Relaxed structures from a DFT study of these cases:
- an O vacancy with 2 N in place of 2 O beside it near the interface of amorphous SiO2 on amorphous InGaZnO4 (model 2)
- an O vacancy near the interface of amorphous SiO2 on amorphous InGaZnO4 (model 2)

They can include metastable forms and reference structures, such as a clean host or a free molecule. Learned potentials proposed many of the starting structures, and made any amorphous part.

A periodic cell (Ga20In20N2O147Si35Zn20, charge +2), relaxed in r2SCAN:
244
Lattice="11 0 0 0 11 0 0 0 26.7144" pbc="T T T"
In 0.006 8.969 0.037
O 7.024 1.442 0.14
In 8.454 5.789 0.11
O 3.514 9.002 0.145
Zn 9.049 1.099 0.202
Zn 10.758 3.463 0.553
O 7.255 3.941 0.557
O 6.737 6.886 0.755
Zn 5.906 0.16 0.923
O 6.772 9.451 0.915
O 9.733 10.475 1.009
Ga 2.553 10.458 1.081
Zn 2.678 7.515 1.235
O 9.725 7.704 1.235
Zn 2.391 2.466 1.662
O 3.968 6.177 1.675
O 4.246 0.001 1.766
O 9.608 2.355 1.822
O 1.437 9.128 1.827
O 1.063 4.007 1.963
O 9.125 5.226 2.103
O 1.641 0.78 2.172
In 8.473 9.118 2.226
Zn 10.733 6.511 2.334
Zn 10.598 0.624 2.411
In 7.889 3.344 2.545
In 5.737 6.554 2.579
O 3.517 3.209 2.985
O 1.507 6.781 2.95
In 2.822 5.143 3.107
O 6.629 1.864 3.305
O 7.493 7.535 3.436
Ga 4.566 10.16 3.4
In 10.979 3.485 3.645
O 8.953 10.657 3.572
O 6.761 4.963 3.656
Ga 1.633 8.535 3.651
O 3.532 8.673 3.731
Ga 8.517 5.887 3.801
O 6.355 10.039 3.764
Zn 4.846 2.263 3.944
O 0.163 1.548 4.246
Zn 1.927 0.756 4.266
Ga 7.344 0.532 4.392
O 9.111 3.922 4.405
O 4.416 6.131 4.425
O 10.1 6.641 4.373
O 3.858 0.512 4.46
O 0.873 9.915 4.676
O 1.556 4.509 4.957
Zn 10.15 0.001 5.118
Zn 6.876 8.553 5.096
Ga 5.735 5.043 5.33
Ga 3.72 7.578 5.481
O 8.656 1.141 5.625
O 4.657 3.485 5.572
O 1.796 7.716 5.581
Ga 2.796 3.496 5.969
In 0.394 6.149 5.974
O 6.668 6.655 6.045
O 5.025 8.862 6.004
O 6.183 0.799 6.117
O 2.338 1.701 6.262
O 8.207 9.303 6.31
In 9.04 3.067 6.401
In 4.319 10.874 6.438
O 7.09 4.179 6.551
Ga 1.027 9.37 6.553
O 9.681 5.246 6.89
O 10.962 10.918 6.948
Ga 7.953 5.775 7.025
O 4.028 6.536 7.079
Zn 7.827 0.095 7.247
Zn 6.116 2.517 7.155
O 2.65 9.83 7.273
Ga 0.848 1.453 7.422
O 10.823 2.968 7.484
Zn 5.582 7.642 7.547
O 2.816 3.947 7.733
O 10.797 8.28 7.672
Ga 8.943 8.556 7.799
O 7.915 1.931 8.018
O 1.159 6.041 8.043
Ga 2.981 5.707 8.34
O 4.446 0.537 8.494
Zn 3.379 2.274 8.485
O 8.016 6.95 8.46
Zn 10.792 4.659 8.656
O 5.321 2.987 8.848
O 8.279 9.856 8.948
O 1.693 1.426 9.096
O 5.363 8.665 9.1
In 3.51 9.678 9.177
Ga 0.579 7.589 9.344
O 9.032 4.185 9.614
Ga 8.467 2.436 9.679
O 2.415 7.913 9.705
O 9.957 1.417 10.034
O 10.42 6.254 10.014
Ga 5.257 4.346 10.105
N 3.785 5.544 10.054
Ga 8.459 5.916 10.076
Zn 9.667 10.525 10.19
In 5.112 1.304 10.425
Ga 0.635 2.05 10.464
In 6.882 8.984 10.488
O 0.034 9.13 10.562
O 1.035 3.862 10.755
O 7.263 2.079 11.049
N 6.765 5.027 11.021
O 3.393 10.769 10.984
O 4.276 3.076 11.184
Ga 3.658 7.176 11.167
O 8.118 7.353 11.198
O 5.939 10.678 11.406
Ga 2.802 4.238 11.475
O 8.536 9.928 11.73
In 1.521 10.159 11.748
Zn 10.912 4.983 11.915
O 5.367 7.918 11.874
O 0.849 1.153 12.041
O 2.82 8.493 12.34
Zn 7.026 3.547 12.393
O 2.873 5.944 12.416
In 9.713 8.278 12.37
In 7.457 0.494 12.647
In 6.804 6.515 12.767
O 10.886 6.631 12.751
In 4.381 9.848 12.828
O 2.52 3.588 13.227
Zn 1.537 7.323 13.335
O 6.248 2.207 13.524
O 10.401 3.728 13.52
O 8.049 4.826 13.507
O 0.419 9.216 13.458
O 9.034 0.914 13.838
In 0.959 2.268 13.785
O 2.501 10.736 13.811
O 8.272 7.62 13.871
O 5.728 10.812 14.123
In 3.343 5.149 14.328
O 5.291 6.267 14.342
Si 9.218 4.269 14.535
Si 1.243 10.096 14.584
Si 5.653 1.327 14.764
O 0.208 0.279 15.033
Si 9.555 0.149 15.133
O 4.15 1.739 15.184
O 2.154 6.684 15.173
O 8.996 9.642 15.217
O 8.489 3.147 15.432
Si 8.219 8.242 15.367
O 4.092 8.345 15.54
O 1.661 2.752 15.613
Si 5.342 7.305 15.628
O 9.823 5.281 15.669
O 6.629 8.249 15.705
O 1.597 9.179 15.857
O 6.604 1.454 16.069
Si 3.143 2.571 16.124
Si 2.607 7.948 16.113
O 3.882 4.123 16.181
O 9.154 0.856 16.519
Si 8.055 2.034 16.511
O 8.91 7.467 16.585
O 5.137 6.336 16.909
Si 9.411 6.013 17.071
Si 4.685 4.883 17.442
O 3.1 2.006 17.612
O 2.693 7.671 17.679
O 5.944 4.016 17.875
O 8.229 5.244 17.866
O 8.064 2.61 18.01
O 10.598 6.242 18.142
O 0.733 0.843 18.408
Si 7.436 3.998 18.521
O 3.657 4.97 18.655
Si 1.999 1.835 18.779
O 1.392 3.255 19.247
Si 2.625 8.011 19.263
O 9.894 9.818 19.259
O 3.03 9.542 19.547
Si 10.853 0.112 19.575
Si 10.884 6.612 19.706
O 1.152 7.606 19.76
O 2.904 1.171 19.948
O 7.413 4.011 20.13
O 3.657 7.115 20.106
Si 3.8 5.519 20.187
O 9.895 1.179 20.354
O 9.704 7.469 20.429
O 0.141 5.213 20.502
Si 9.298 9.029 20.594
Si 2.569 10.718 20.566
Si 1.258 4.042 20.658
O 0.97 10.619 20.658
O 5.251 5.268 20.768
O 7.702 9.078 20.946
O 2.659 4.77 21.038
Si 6.504 4.491 21.386
Si 9.377 0.62 21.795
O 0.974 2.909 21.783
O 9.819 10.011 21.836
O 7.756 0.561 21.908
O 3.194 10.646 22.027
O 5.915 3.24 22.232
Si 7.228 10.028 22.203
O 7.316 5.508 22.311
O 5.634 9.883 22.296
O 10.034 1.536 22.95
Si 4.426 10.64 23.043
Si 0.465 2.269 23.167
O 9.61 4.965 23.417
O 8.853 7.404 23.394
O 4.974 1.095 23.474
Si 8.272 5.889 23.546
Si 5.366 2.644 23.61
O 7.82 9.726 23.697
O 1.388 1.203 24.005
O 3.992 3.361 24.17
O 0.484 3.459 24.253
O 0.936 5.994 24.28
Si 8.861 8.687 24.378
O 3.901 9.903 24.379
Si 10.781 4.875 24.497
O 6.514 2.879 24.751
O 3.207 7.329 24.794
O 10.294 9.217 24.845
O 7.585 5.661 24.967
Si 2.061 6.344 25.384
Si 3.997 8.634 25.358
O 5.571 8.275 25.456
Si 1.222 1.227 25.625
Si 3.485 3.499 25.694
O 8.158 8.218 25.798
O 2.761 4.928 25.91
O 10.254 4.887 26.057
O 10.799 1.772 26.196
O 2.401 2.323 26.238
O 1.539 10.772 26.257
Si 6.396 2.911 26.364
Si 6.731 8.224 26.541
O 1.312 7.111 26.604
O 4.78 3.145 26.663

A periodic cell (Ga20In20N2O147Si35Zn20, charge +3, net moment 1 μB), relaxed in r2SCAN:
244
Lattice="11 0 0 0 11 0 0 0 26.7144" pbc="T T T"
In 8.347 5.718 0.065
O 3.493 9.034 0.141
In 10.982 9.006 0.09
Zn 8.984 1.183 0.229
O 6.959 1.428 0.17
Zn 10.721 3.507 0.589
O 7.208 3.914 0.563
O 6.691 6.865 0.766
Zn 5.837 0.113 0.872
O 6.739 9.431 0.936
Ga 2.53 10.486 1.075
O 9.662 10.563 1.069
Zn 2.642 7.534 1.215
O 9.729 7.854 1.362
Zn 2.347 2.54 1.661
O 3.927 6.215 1.703
O 4.208 0.032 1.78
O 9.553 2.407 1.835
O 1.434 9.163 1.829
O 1.011 4.06 1.994
O 1.593 0.834 2.134
O 9.052 5.326 2.098
In 8.408 9.185 2.305
Zn 10.678 6.543 2.36
Zn 10.562 0.729 2.452
In 7.87 3.423 2.591
In 5.696 6.617 2.596
O 3.429 3.263 3.035
O 1.46 6.816 2.952
In 2.788 5.213 3.163
O 6.585 2.009 3.419
Ga 4.569 10.235 3.425
O 7.429 7.615 3.494
Ga 1.609 8.558 3.64
O 8.985 10.824 3.55
In 0.023 3.558 3.74
O 6.735 5.051 3.67
Ga 8.476 5.959 3.848
O 3.515 8.755 3.769
O 6.37 10.16 3.795
Zn 4.785 2.388 4.012
Zn 1.926 0.75 4.151
O 0.204 1.602 4.299
O 9.132 4.021 4.406
O 4.411 6.223 4.436
O 10.037 6.732 4.435
O 3.836 0.589 4.48
Ga 7.298 0.671 4.482
O 0.86 9.972 4.628
O 1.478 4.619 5.059
Zn 10.088 0.046 5.167
Zn 6.869 8.619 5.16
Ga 5.717 5.138 5.35
Ga 3.693 7.66 5.477
O 4.547 3.628 5.635
O 1.764 7.751 5.583
O 8.65 1.281 5.681
O 5.024 8.937 6.037
Ga 2.724 3.657 6.083
In 0.184 6.3 6.134
O 8.298 9.523 6.136
O 6.187 0.907 6.191
O 6.632 6.72 6.206
In 9.04 3.25 6.427
O 7.021 4.194 6.405
O 2.482 1.811 6.456
Ga 1.082 9.421 6.471
In 4.322 10.956 6.451
O 10.961 10.932 6.922
Zn 6.093 2.654 7.142
O 9.496 5.288 7.074
O 3.96 6.601 7.062
Zn 7.837 0.366 7.329
O 2.65 9.925 7.277
Ga 0.881 1.416 7.397
O 10.881 2.945 7.438
Ga 7.713 5.75 7.375
O 10.831 8.339 7.518
Zn 5.516 7.696 7.569
Ga 9.002 8.793 7.635
O 2.601 4.111 7.878
O 7.965 2.293 8.138
O 1.03 6.153 8.193
Zn 3.333 2.241 8.384
Ga 2.92 5.985 8.415
O 4.57 0.46 8.53
O 8.23 7.34 8.501
Zn 0.577 4.301 8.615
O 5.119 2.93 8.821
O 8.307 10.099 8.821
O 1.732 1.369 9.087
N 7.049 5.2 9.181
Ga 0.659 7.846 9.246
O 5.32 8.516 9.247
In 3.539 9.733 9.194
O 2.538 7.862 9.495
Ga 8.627 2.687 9.802
Ga 5.388 4.505 9.77
Ga 8.7 6.063 9.933
N 3.85 5.558 10.028
Zn 9.777 10.604 10.033
O 10.018 1.517 10.057
O 9.457 4.338 10.246
O 0.392 9.541 10.19
O 10.364 7.029 10.344
In 5.298 1.36 10.385
In 7.009 8.902 10.379
Ga 0.731 2.039 10.454
O 1.205 3.862 10.616
O 3.545 10.903 11.016
O 7.359 2.135 11.061
Ga 3.834 7.171 11.136
O 7.931 7.079 11.301
O 6.099 10.637 11.344
O 4.999 3.519 11.395
Ga 3.013 4.363 11.411
O 8.69 9.77 11.552
In 1.631 10.249 11.71
Zn 10.664 4.597 11.794
O 0.867 1.178 12.049
O 5.441 7.894 11.988
O 2.865 8.498 12.114
In 9.738 8.098 12.245
In 7.635 0.455 12.486
Zn 6.639 3.389 12.543
O 3.052 5.963 12.467
O 0.017 6.384 12.467
In 4.47 9.804 12.74
O 2.612 3.492 13.022
In 6.817 6.608 13.021
Zn 1.657 7.257 13.169
O 0.448 9.02 13.349
O 7.86 4.713 13.379
O 6.244 1.818 13.533
O 10.286 3.651 13.532
O 9.134 0.806 13.749
O 2.491 10.598 13.739
In 0.979 2.273 13.753
O 8.497 7.53 13.918
In 3.298 4.989 14.334
O 5.641 10.491 14.263
O 5.294 6.1 14.417
Si 9.029 4.178 14.477
Si 1.239 9.939 14.502
Si 5.645 1.013 14.818
O 0.248 0.148 14.969
Si 9.599 0.098 15.098
O 2.114 6.578 15.079
O 4.172 1.587 15.211
O 8.246 3.07 15.338
O 8.959 9.633 15.28
Si 8.29 8.185 15.402
O 1.786 2.898 15.469
O 9.613 5.204 15.614
O 6.676 8.063 15.596
O 4.091 8.179 15.586
Si 5.348 7.166 15.684
O 1.587 9.043 15.784
O 6.621 1.198 16.108
Si 3.192 2.495 16.103
Si 2.576 7.802 16.078
O 3.969 4.018 16.173
O 9.254 0.921 16.426
Si 8.013 1.945 16.484
O 8.944 7.429 16.646
O 5.207 6.229 16.99
Si 9.332 5.918 17.075
Si 4.703 4.774 17.477
O 2.974 1.902 17.551
O 2.612 7.515 17.641
O 5.908 3.852 17.939
O 8.123 5.182 17.852
O 8.075 2.545 17.972
O 10.534 6.066 18.141
O 0.648 0.759 18.393
Si 7.415 3.898 18.541
O 3.615 4.865 18.633
Si 1.918 1.742 18.761
O 1.34 3.168 19.24
Si 2.558 7.903 19.223
O 9.812 9.739 19.266
O 2.975 9.434 19.489
Si 10.792 0.019 19.574
Si 10.826 6.508 19.696
O 1.077 7.522 19.709
O 2.851 1.064 19.895
O 7.423 3.924 20.147
O 3.585 7.014 20.077
Si 3.767 5.423 20.165
O 9.864 1.1 20.367
O 9.648 7.378 20.412
O 0.119 5.133 20.516
Si 2.525 10.609 20.521
Si 9.247 8.941 20.611
O 0.926 10.502 20.622
Si 1.228 3.954 20.656
O 5.244 5.201 20.697
O 2.646 4.659 21.027
O 7.658 8.991 20.986
Si 6.494 4.463 21.374
Si 9.347 0.545 21.809
O 0.942 2.826 21.781
O 9.784 9.932 21.847
O 7.726 0.492 21.914
O 3.154 10.552 21.981
Si 7.186 9.968 22.224
O 5.893 3.25 22.259
O 7.3 5.526 22.255
O 5.594 9.844 22.307
O 9.997 1.473 22.96
Si 4.371 10.613 23.014
Si 0.416 2.229 23.176
O 4.886 1.092 23.405
O 9.562 4.945 23.407
O 8.853 7.385 23.424
Si 8.23 5.877 23.523
Si 5.308 2.626 23.609
O 7.766 9.682 23.729
O 1.343 1.186 24.035
O 0.43 3.445 24.236
O 3.943 3.354 24.18
O 0.888 5.985 24.287
Si 8.821 8.663 24.412
O 3.86 9.904 24.372
Si 10.733 4.862 24.488
O 6.443 2.819 24.77
O 3.169 7.332 24.813
O 7.497 5.631 24.917
O 10.23 9.25 24.908
Si 2.01 6.351 25.39
Si 3.967 8.641 25.357
O 5.546 8.288 25.469
Si 1.164 1.24 25.65
Si 3.434 3.506 25.7
O 8.137 8.157 25.83
O 2.71 4.936 25.92
O 10.19 4.886 26.048
O 10.75 1.803 26.225
O 2.349 2.335 26.254
O 1.472 10.779 26.278
Si 6.328 2.887 26.381
O 1.259 7.129 26.606
Si 6.701 8.205 26.559
O 4.72 3.154 26.682

A periodic cell (Ga20In20N2O147Si35Zn20, charge +3, net moment 1 μB), relaxed in r2SCAN:
244
Lattice="11 0 0 0 11 0 0 0 26.7144" pbc="T T T"
In 8.375 5.702 0.046
In 0.048 8.995 0.086
Zn 9.038 1.153 0.224
O 6.997 1.404 0.184
O 3.557 9.02 0.166
Zn 10.741 3.495 0.581
O 7.252 3.894 0.554
O 6.719 6.854 0.748
Zn 5.872 0.1 0.914
O 6.802 9.43 0.919
Ga 2.574 10.473 1.112
O 9.771 10.556 1.069
Zn 2.693 7.513 1.224
O 9.783 7.848 1.356
Zn 2.349 2.499 1.671
O 3.96 6.172 1.702
O 4.245 0.02 1.828
O 9.579 2.381 1.821
O 1.494 9.131 1.838
O 1.038 4.025 1.994
O 9.102 5.306 2.067
O 1.621 0.802 2.198
Zn 10.72 6.523 2.348
In 8.458 9.171 2.289
Zn 10.562 0.674 2.499
In 7.891 3.383 2.576
In 5.721 6.612 2.58
O 1.502 6.78 2.938
O 3.457 3.219 3.024
In 2.819 5.172 3.166
O 6.618 1.969 3.445
O 7.469 7.585 3.451
Ga 4.597 10.186 3.47
O 8.983 10.796 3.528
O 6.761 5.019 3.608
Ga 1.691 8.517 3.648
In 0.045 3.519 3.734
Ga 8.51 5.941 3.804
O 3.597 8.67 3.753
O 6.404 10.124 3.81
Zn 4.79 2.29 3.977
O 0.117 1.527 4.228
Zn 1.921 0.75 4.306
O 9.151 4.001 4.378
O 10.084 6.666 4.427
O 3.88 0.522 4.54
Ga 7.328 0.625 4.508
O 4.42 6.151 4.454
O 0.94 9.921 4.639
O 1.518 4.554 5.058
Zn 6.919 8.588 5.137
Zn 10.014 10.874 5.212
Ga 5.75 5.069 5.28
Ga 3.745 7.583 5.532
O 4.588 3.53 5.611
O 1.839 7.675 5.554
O 8.642 1.253 5.722
O 5.071 8.877 6.041
O 8.472 9.454 5.967
Ga 2.753 3.534 6.077
In 0.292 6.251 6.103
O 6.675 6.688 6.087
O 2.284 1.726 6.237
O 6.191 0.824 6.271
O 7.059 4.169 6.333
In 9.013 3.22 6.374
Ga 1.136 9.376 6.466
In 4.324 10.888 6.535
O 10.987 10.861 6.928
Zn 6.024 2.65 7.034
O 9.568 5.295 7.11
O 4.005 6.528 7.154
Ga 7.769 5.775 7.257
O 2.716 9.719 7.302
Zn 7.859 0.469 7.404
Ga 0.812 1.429 7.359
O 10.792 2.942 7.442
Zn 5.597 7.606 7.55
O 10.928 8.228 7.455
Ga 9.151 8.83 7.519
O 2.71 3.962 7.861
O 7.897 2.356 8.171
O 1.125 6.03 8.224
O 8.194 7.48 8.383
Ga 3.024 5.751 8.504
O 4.303 0.451 8.614
Zn 0.018 4.466 8.646
O 5.176 2.892 8.734
O 8.511 10.158 8.7
Zn 3.259 2.317 8.763
N 7.103 5.3 9.007
O 1.535 1.399 9.068
Ga 0.698 7.75 9.238
O 5.451 8.569 9.15
In 3.573 9.528 9.229
O 2.603 7.655 9.655
Ga 8.443 2.854 9.845
Ga 5.631 4.371 9.757
Ga 8.692 6.174 9.818
O 0.51 9.555 10.034
O 9.5 4.427 10.101
In 7.217 8.976 10.085
Zn 9.863 10.649 10.073
N 4.025 5.324 10.183
O 10.326 7.045 10.248
O 9.756 1.611 10.307
In 5.032 1.112 10.541
Ga 0.57 2.054 10.483
O 3.571 2.491 10.719
O 1.054 3.845 10.752
O 6.856 3.192 10.879
O 6.578 10.903 10.906
O 7.829 7.091 11.202
O 3.7 10.438 11.2
Ga 3.67 6.982 11.26
Ga 2.872 4.102 11.38
O 8.782 9.65 11.492
In 1.62 10.122 11.701
Zn 10.649 4.752 11.821
O 0.885 1.077 12.004
O 5.223 7.8 12.116
In 9.742 7.937 12.209
O 2.598 8.249 12.324
O 2.812 5.743 12.446
In 7.515 10.915 12.697
Zn 7.137 3.317 12.801
O 10.722 6.28 12.918
In 6.786 6.612 12.928
O 2.8 3.308 13.133
In 4.192 9.406 13.137
O 6.156 1.84 13.341
Zn 1.423 6.985 13.291
O 0.261 9.134 13.267
O 8.08 4.853 13.421
O 10.357 3.537 13.551
In 1.057 2.191 13.708
O 8.961 0.73 13.785
O 2.431 10.514 13.823
O 8.259 7.771 13.854
O 5.748 10.51 14.049
In 3.345 4.914 14.314
O 5.325 6.044 14.393
Si 9.22 4.227 14.512
Si 1.095 9.865 14.47
Si 5.654 1.051 14.687
O 0.174 0.098 14.997
Si 9.539 0.094 15.14
O 4.176 1.46 15.189
O 2.144 6.401 15.185
O 8.241 3.166 15.278
O 4.019 8.165 15.392
Si 8.179 8.219 15.417
O 1.745 2.668 15.522
O 8.83 9.681 15.453
Si 5.289 7.135 15.636
O 9.826 5.134 15.712
O 6.575 8.08 15.719
O 1.435 8.862 15.681
O 6.663 1.244 15.939
Si 2.528 7.735 16.039
Si 3.192 2.375 16.099
O 3.96 3.907 16.158
O 9.277 1.028 16.41
Si 8.018 2.022 16.413
O 8.919 7.36 16.532
O 5.011 6.223 16.925
Si 9.399 5.923 17.084
Si 4.637 4.737 17.447
O 3.059 1.839 17.584
O 2.679 7.631 17.614
O 8.015 2.565 17.918
O 5.921 3.94 17.905
O 8.188 5.191 17.862
O 10.572 6.17 18.154
O 0.704 0.743 18.415
Si 7.42 3.931 18.523
O 3.588 4.819 18.634
Si 1.975 1.726 18.782
O 1.393 3.158 19.241
Si 2.627 7.93 19.215
O 9.857 9.739 19.29
O 3.042 9.451 19.522
Si 10.839 0.017 19.597
Si 10.886 6.537 19.719
O 1.161 7.521 19.721
O 2.889 1.073 19.946
O 3.668 7.008 20.014
O 7.435 3.915 20.126
Si 3.792 5.414 20.151
O 9.91 1.103 20.383
O 0.152 5.13 20.492
O 9.725 7.397 20.466
Si 9.297 8.953 20.645
O 0.97 10.491 20.645
Si 2.568 10.611 20.558
Si 1.263 3.954 20.652
O 5.265 5.175 20.686
O 2.664 4.689 21.034
O 7.707 8.995 21.01
Si 6.525 4.457 21.367
Si 9.387 0.557 21.828
O 0.979 2.83 21.782
O 7.767 0.496 21.934
O 9.83 9.947 21.873
O 3.19 10.535 22.018
O 7.347 5.523 22.23
O 5.939 3.249 22.266
O 5.639 9.838 22.334
Si 7.232 9.97 22.25
O 10.039 1.488 22.974
Si 4.416 10.608 23.04
Si 0.465 2.234 23.184
O 4.928 1.092 23.404
O 9.613 4.945 23.395
O 8.89 7.381 23.414
Si 8.274 5.871 23.504
Si 5.353 2.622 23.615
O 7.819 9.683 23.75
O 1.391 1.185 24.038
O 3.99 3.35 24.189
O 0.487 3.452 24.238
O 0.936 5.99 24.286
Si 8.877 8.652 24.416
O 3.905 9.915 24.405
Si 10.78 4.866 24.483
O 6.492 2.797 24.773
O 3.217 7.336 24.819
O 7.534 5.612 24.893
O 10.286 9.231 24.909
Si 2.061 6.348 25.39
Si 4.017 8.639 25.373
O 5.598 8.288 25.459
Si 1.215 1.233 25.656
Si 3.48 3.501 25.71
O 8.189 8.127 25.827
O 2.759 4.933 25.919
O 10.229 4.883 26.039
O 10.797 1.796 26.215
O 2.392 2.332 26.265
O 1.54 10.781 26.298
Si 6.371 2.861 26.383
Si 6.751 8.197 26.55
O 1.311 7.121 26.608
O 4.766 3.138 26.687

A periodic cell (Ga20In20N2O147Si35Zn20, charge +3, net moment 1 μB), relaxed in r2SCAN:
244
Lattice="11 0 0 0 11 0 0 0 26.7144" pbc="T T T"
In 8.36 5.727 0.068
O 3.504 9.027 0.133
In 10.996 9 0.08
Zn 8.996 1.187 0.228
O 6.971 1.437 0.182
Zn 10.734 3.506 0.59
O 7.212 3.925 0.578
O 6.688 6.864 0.76
Zn 5.845 0.115 0.865
O 6.743 9.432 0.924
Ga 2.542 10.479 1.068
O 9.678 10.563 1.06
Zn 2.659 7.524 1.206
O 9.736 7.846 1.347
Zn 2.358 2.53 1.662
O 3.932 6.195 1.699
O 4.217 0.032 1.776
O 9.567 2.406 1.84
O 1.45 9.152 1.82
O 1.022 4.051 2.002
O 1.602 0.824 2.129
O 9.065 5.321 2.101
In 8.417 9.187 2.284
Zn 10.689 6.549 2.359
Zn 10.574 0.72 2.455
In 7.883 3.42 2.593
In 5.699 6.607 2.591
O 3.435 3.247 3.045
O 1.469 6.809 2.956
In 2.789 5.198 3.157
O 6.6 2.011 3.431
Ga 4.586 10.232 3.421
O 7.439 7.614 3.465
O 9.009 10.812 3.54
Ga 1.646 8.553 3.628
In 0.026 3.55 3.746
O 6.746 5.046 3.681
O 3.554 8.734 3.737
Ga 8.482 5.965 3.835
O 6.392 10.168 3.778
Zn 4.795 2.371 4.014
Zn 1.943 0.743 4.146
O 0.215 1.59 4.289
O 9.133 4.012 4.418
O 4.412 6.205 4.433
O 10.043 6.726 4.438
O 3.852 0.574 4.487
Ga 7.312 0.67 4.489
O 0.898 9.964 4.617
O 1.503 4.605 5.058
Zn 6.889 8.633 5.125
Zn 10.1 0.031 5.169
Ga 5.715 5.136 5.351
Ga 3.725 7.651 5.473
O 4.578 3.61 5.644
O 1.813 7.749 5.57
O 8.66 1.27 5.683
O 5.042 8.94 6.006
Ga 2.75 3.637 6.086
In 0.238 6.309 6.11
O 6.662 6.734 6.138
O 8.322 9.52 6.106
O 6.195 0.904 6.203
In 9.06 3.222 6.432
O 2.51 1.794 6.469
O 7.022 4.229 6.468
Ga 1.116 9.427 6.458
In 4.331 10.952 6.472
O 10.993 10.93 6.914
O 9.564 5.266 7.063
O 4.023 6.588 7.073
Zn 6.095 2.644 7.17
Zn 7.845 0.356 7.34
Ga 7.812 5.802 7.252
O 2.677 9.899 7.296
Ga 0.905 1.407 7.414
O 10.912 2.942 7.403
Zn 5.57 7.718 7.537
O 10.856 8.326 7.453
Ga 9.042 8.8 7.606
O 2.637 4.112 7.875
O 7.963 2.295 8.124
O 1.08 6.173 8.164
Zn 3.363 2.22 8.409
Ga 2.96 5.992 8.422
O 8.222 7.294 8.394
Zn 0.636 4.305 8.546
O 4.576 0.465 8.559
O 8.347 10.072 8.801
O 5.129 2.912 8.854
O 1.738 1.435 9.106
N 6.912 5.136 9.088
Ga 0.702 7.894 9.215
O 5.386 8.575 9.178
In 3.567 9.723 9.226
O 2.594 7.833 9.533
Ga 8.604 2.668 9.801
Ga 8.871 6.201 9.836
Ga 5.298 4.425 9.905
O 10.01 1.512 9.991
O 0.535 9.649 10.041
Zn 9.821 10.566 10.022
N 3.775 5.503 10.096
O 9.258 4.41 10.259
O 10.367 7.181 10.251
In 6.998 8.876 10.413
In 5.309 1.333 10.473
Ga 0.688 2.05 10.462
O 1.012 3.918 10.582
O 3.565 10.877 11.049
O 7.419 2.032 11.074
O 7.844 6.976 11.185
Ga 3.729 7.148 11.219
Ga 2.728 4.439 11.38
O 6.113 10.577 11.4
O 5.151 3.437 11.466
O 8.742 9.686 11.521
In 1.623 10.235 11.725
Zn 10.525 4.722 11.867
O 0.822 1.154 12.029
O 5.384 7.84 11.959
O 2.811 8.485 12.202
In 9.763 7.989 12.264
In 7.697 0.371 12.487
O 2.891 5.95 12.504
Zn 6.748 3.314 12.598
O 10.867 6.333 12.785
In 4.443 9.762 12.794
O 2.576 3.42 12.896
In 6.776 6.54 12.975
Zn 1.5 7.196 13.288
O 0.416 9.096 13.337
O 7.895 4.697 13.402
O 6.303 1.722 13.54
O 10.258 3.557 13.541
In 0.951 2.23 13.747
O 9.173 0.759 13.76
O 2.482 10.644 13.763
O 8.355 7.593 13.861
In 3.185 4.893 14.334
O 5.615 10.427 14.318
O 5.265 6.087 14.394
Si 9.049 4.14 14.506
Si 1.238 9.949 14.509
Si 5.665 0.958 14.831
O 0.267 0.162 15.03
Si 9.611 0.069 15.127
O 4.198 1.576 15.191
O 2.107 6.505 15.16
O 1.901 3.034 15.348
O 8.965 9.607 15.308
O 8.218 3.05 15.355
Si 8.241 8.177 15.383
O 9.661 5.131 15.65
O 6.641 8.068 15.649
O 4.067 8.159 15.57
Si 5.328 7.148 15.663
O 1.57 8.998 15.755
O 6.617 1.161 16.137
Si 3.236 2.502 16.072
Si 2.567 7.771 16.093
O 4.038 3.992 16.173
O 9.248 0.906 16.442
Si 8.003 1.924 16.503
O 8.935 7.377 16.578
O 5.205 6.224 16.983
Si 9.352 5.899 17.071
O 2.882 1.869 17.47
Si 4.727 4.771 17.479
O 2.615 7.544 17.666
O 8.161 5.165 17.879
O 8.075 2.524 17.992
O 5.929 3.862 17.973
O 10.548 6.1 18.139
O 0.612 0.745 18.386
Si 7.439 3.889 18.561
O 3.62 4.85 18.621
Si 1.883 1.73 18.728
O 1.321 3.158 19.219
Si 2.566 7.9 19.25
O 9.81 9.723 19.282
O 2.99 9.425 19.538
Si 10.777 0.011 19.582
Si 10.832 6.511 19.702
O 1.085 7.522 19.743
O 2.848 1.063 19.84
O 3.592 6.992 20.087
O 7.449 3.916 20.169
Si 3.77 5.4 20.157
O 9.847 1.089 20.374
O 9.65 7.367 20.43
O 0.117 5.123 20.507
Si 2.527 10.63 20.52
Si 1.222 3.94 20.64
Si 9.245 8.928 20.626
O 0.928 10.522 20.628
O 5.243 5.168 20.698
O 2.643 4.633 21.01
O 7.655 8.98 20.998
Si 6.5 4.45 21.38
Si 9.341 0.536 21.819
O 0.934 2.811 21.767
O 7.72 0.483 21.928
O 9.782 9.923 21.86
O 3.158 10.633 21.982
Si 7.177 9.96 22.229
O 5.911 3.232 22.268
O 7.287 5.526 22.268
O 5.583 9.843 22.301
O 9.996 1.464 22.967
Si 4.373 10.624 23.018
Si 0.418 2.222 23.169
O 9.559 4.938 23.408
O 8.857 7.379 23.427
O 4.92 1.08 23.452
Si 8.229 5.872 23.526
Si 5.329 2.622 23.624
O 7.752 9.67 23.735
O 1.347 1.183 24.031
O 3.958 3.349 24.184
O 0.434 3.441 24.226
O 0.889 5.98 24.285
Si 8.819 8.66 24.411
O 3.845 9.89 24.356
Si 10.735 4.855 24.484
O 6.462 2.835 24.784
O 3.176 7.32 24.809
O 7.504 5.63 24.926
O 10.227 9.253 24.906
Si 3.97 8.633 25.345
Si 2.014 6.342 25.386
O 5.551 8.287 25.456
Si 1.172 1.236 25.646
Si 3.443 3.501 25.702
O 8.142 8.15 25.832
O 2.711 4.927 25.919
O 10.197 4.878 26.047
O 10.761 1.803 26.225
O 2.36 2.326 26.253
O 1.48 10.773 26.273
Si 6.338 2.896 26.393
O 1.268 7.122 26.603
Si 6.701 8.202 26.551
O 4.727 3.153 26.69
